Relaxed structures: F-43m ZnTe(110) on F-43m TaRuSb(110)

1 cell of ZnTe(110) on 1 of TaRuSb(110), with [1-10] along [1-10]; the film is strained by +0.9% and +0.9% in the plane and −0.5% along its normal. The learned potential PET-MAD placed the film on the substrate, for up to three pairs of terminations. DFT then relaxed up to 6 Å on each side of the interface, with the rest of the substrate held and the rest of the film rigid, and the same atoms of each slab alone.

The interface (11 Ru, 11 Sb, 11 Ta, 9 Te and 9 Zn atoms), relaxed in r2SCAN+rVV10:
51
Lattice="4.342 0 0 0 6.1405 0 0 0 56" pbc="T T F"
Sb 0.003 2.966 7.349
Ru 2.176 4.646 7.661
Ta 0.002 6.138 7.662
Ta 2.173 3.086 9.632
Ru 0 1.496 9.702
Sb 2.171 0.018 9.756
Sb 0 3.068 11.844
Ru 2.171 4.607 11.879
Ta 0.002 6.13 11.89
Sb 2.171 0 14.029
Ru 0 1.535 14.029
Ta 2.171 3.07 14.029
Ta 0 0 16.2
Sb 0 3.07 16.2
Ru 2.171 4.605 16.2
Sb 2.171 0 18.371
Ru 0 1.535 18.371
Ta 2.171 3.07 18.371
Ta 0 0 20.542
Sb 0 3.07 20.542
Ru 2.171 4.605 20.542
Sb 2.171 0 22.713
Ru 0 1.535 22.713
Ta 2.171 3.07 22.713
Sb 0 3.063 24.892
Ru 2.171 4.601 24.87
Ta 0 6.135 24.875
Sb 2.171 0.026 27.004
Ru 0 1.517 27.071
Ta 2.171 3.081 27.079
Ru 2.171 4.67 29.095
Ta 0 0.014 29.21
Sb 0 3.08 29.242
Zn 0.001 1.616 31.428
Te 2.172 6.04 31.4
Zn 2.173 4.513 33.543
Te 0.002 3.01 33.584
Zn 0.004 1.427 35.706
Te 2.175 6.061 35.689
Te 0.004 2.993 37.83
Zn 2.176 4.514 37.83
Zn 0.005 1.444 39.97
Te 2.175 6.063 39.97
Te 0.004 2.993 42.11
Zn 2.176 4.514 42.11
Zn 0.004 1.433 44.223
Te 2.175 6.048 44.261
Te 0.001 3 46.358
Zn 2.173 4.526 46.453
Zn 4.339 0.978 47.971
Te 2.17 5.911 48.69

The strained slab of F-43m ZnTe(110) alone (9 Te and 9 Zn atoms), relaxed in r2SCAN+rVV10:
18
Lattice="4.342 0 0 0 6.1405 0 0 0 30.72" pbc="T T F"
Te 2.176 5.881 6.642
Zn 0.003 0.952 7.357
Zn 2.176 4.5 8.879
Te 0.003 2.974 8.971
Zn 0.008 1.406 11.106
Te 2.178 6.022 11.069
Te 0.007 2.967 13.219
Zn 2.179 4.489 13.219
Zn 0.008 1.418 15.359
Te 2.178 6.038 15.359
Te 0.007 2.967 17.499
Zn 2.179 4.489 17.499
Zn 0.008 1.407 19.612
Te 2.178 6.022 19.65
Te 0.004 2.974 21.747
Zn 2.177 4.501 21.842
Zn 0 0.953 23.36
Te 2.173 5.886 24.078
